Relaxed structures: Cu(111) on YVO4(100) (zircon structure)

The metal film is strained to fit the substrate, and the learned potential PET-MAD placed it. DFT then relaxed the substrate's upper half and the film's two nearest planes, with the rest of the film rigid.

The substrate's slab alone (48 O, 12 V and 12 Y atoms), relaxed in r2SCAN+rVV10:
72
Lattice="6.2718 0 0 0 14.2093 0 0 0 28.8788" pbc="T T F"
O 4.305 0.005 5.5
O 3.535 3.553 5.5
O 4.305 7.109 5.5
O 3.535 10.658 5.5
O 2.007 1.301 6.636
O 5.835 2.253 6.631
O 5.833 4.854 6.63
O 2.008 5.805 6.63
O 2.007 8.405 6.636
O 5.835 9.358 6.631
O 5.833 11.959 6.63
O 2.008 12.909 6.63
V 3.151 0.001 6.69
V 4.69 3.554 6.689
V 3.151 7.105 6.69
V 4.69 10.659 6.689
Y 6.233 0.001 6.82
Y 1.607 3.552 6.821
Y 6.233 7.105 6.82
Y 1.607 10.657 6.821
O 3.634 3.553 8.068
O 4.208 7.101 8.069
O 3.634 10.658 8.068
O 4.208 14.206 8.069
O 0.472 -0.001 9.008
O 1.096 3.552 9.008
O 0.472 7.104 9.008
O 1.096 10.657 9.008
V 1.568 0 10.316
Y 4.704 0 10.316
O 2.658 1.311 10.316
O 5.182 2.241 10.316
V 0 3.552 10.316
Y 3.136 3.552 10.316
O 5.182 4.863 10.316
O 2.658 5.794 10.316
V 1.568 7.105 10.316
Y 4.704 7.105 10.316
O 2.658 8.416 10.316
O 5.182 9.346 10.316
V 0 10.657 10.316
Y 3.136 10.657 10.316
O 5.182 11.968 10.316
O 2.658 12.898 10.316
O 0.469 0 11.624
O 1.098 3.552 11.625
O 0.469 7.105 11.624
O 1.098 10.656 11.625
O 3.635 3.554 12.564
O 4.204 7.101 12.563
O 3.635 10.658 12.564
O 4.204 14.205 12.563
Y 6.231 -0.001 13.813
Y 1.605 3.552 13.813
Y 6.231 7.104 13.813
Y 1.605 10.656 13.813
V 3.149 -0.001 13.942
V 4.688 3.553 13.945
V 3.149 7.104 13.942
V 4.688 10.657 13.945
O 2.005 1.3 13.994
O 5.831 2.252 14.004
O 5.83 4.854 14.004
O 2.005 5.805 14
O 2.005 8.405 13.994
O 5.831 9.357 14.004
O 5.83 11.958 14.004
O 2.005 12.91 14
O 4.303 0.002 15.132
O 3.529 3.551 15.131
O 4.303 7.107 15.132
O 3.529 10.655 15.131

The strained film alone (68 Cu atoms), relaxed in r2SCAN+rVV10:
68
Lattice="6.2718 0 0 0 14.2093 0 0 0 28.8788" pbc="T T F"
Cu 5.56 0.022 17.331
Cu 1.502 0.858 17.331
Cu 3.715 1.694 17.331
Cu 5.929 2.53 17.331
Cu 1.871 3.366 17.331
Cu 4.084 4.201 17.331
Cu 0.026 5.037 17.331
Cu 2.24 5.873 17.331
Cu 4.453 6.709 17.331
Cu 0.395 7.545 17.331
Cu 2.609 8.381 17.331
Cu 4.822 9.216 17.331
Cu 0.764 10.052 17.331
Cu 2.977 10.888 17.331
Cu 5.191 11.724 17.331
Cu 1.133 12.56 17.331
Cu 3.346 13.396 17.331
Cu 2.904 0.514 19.411
Cu 5.118 1.349 19.411
Cu 1.06 2.185 19.411
Cu 3.273 3.021 19.411
Cu 5.487 3.857 19.411
Cu 1.429 4.693 19.411
Cu 3.642 5.529 19.411
Cu 5.856 6.364 19.411
Cu 1.798 7.2 19.411
Cu 4.011 8.036 19.411
Cu 6.225 8.872 19.411
Cu 2.166 9.708 19.411
Cu 4.38 10.544 19.411
Cu 0.322 11.379 19.411
Cu 2.535 12.215 19.411
Cu 4.749 13.051 19.411
Cu 0.691 13.887 19.411
Cu 4.307 0.171 21.495
Cu 0.249 1.007 21.495
Cu 2.462 1.843 21.495
Cu 4.676 2.679 21.495
Cu 0.618 3.515 21.495
Cu 2.831 4.35 21.495
Cu 5.045 5.186 21.495
Cu 0.987 6.022 21.495
Cu 3.2 6.858 21.495
Cu 5.414 7.694 21.495
Cu 1.355 8.53 21.495
Cu 3.569 9.366 21.495
Cu 5.783 10.201 21.495
Cu 1.724 11.037 21.495
Cu 3.938 11.873 21.495
Cu 6.152 12.709 21.495
Cu 2.093 13.545 21.495
Cu 1.601 0.728 23.551
Cu 3.815 1.564 23.551
Cu 6.029 2.4 23.551
Cu 1.97 3.236 23.551
Cu 4.184 4.072 23.551
Cu 0.126 4.908 23.551
Cu 2.339 5.744 23.551
Cu 4.553 6.579 23.551
Cu 0.495 7.415 23.551
Cu 2.708 8.251 23.551
Cu 4.922 9.087 23.551
Cu 0.864 9.923 23.551
Cu 3.077 10.758 23.551
Cu 5.291 11.594 23.551
Cu 1.233 12.43 23.551
Cu 3.446 13.266 23.551
Cu 5.66 14.102 23.551
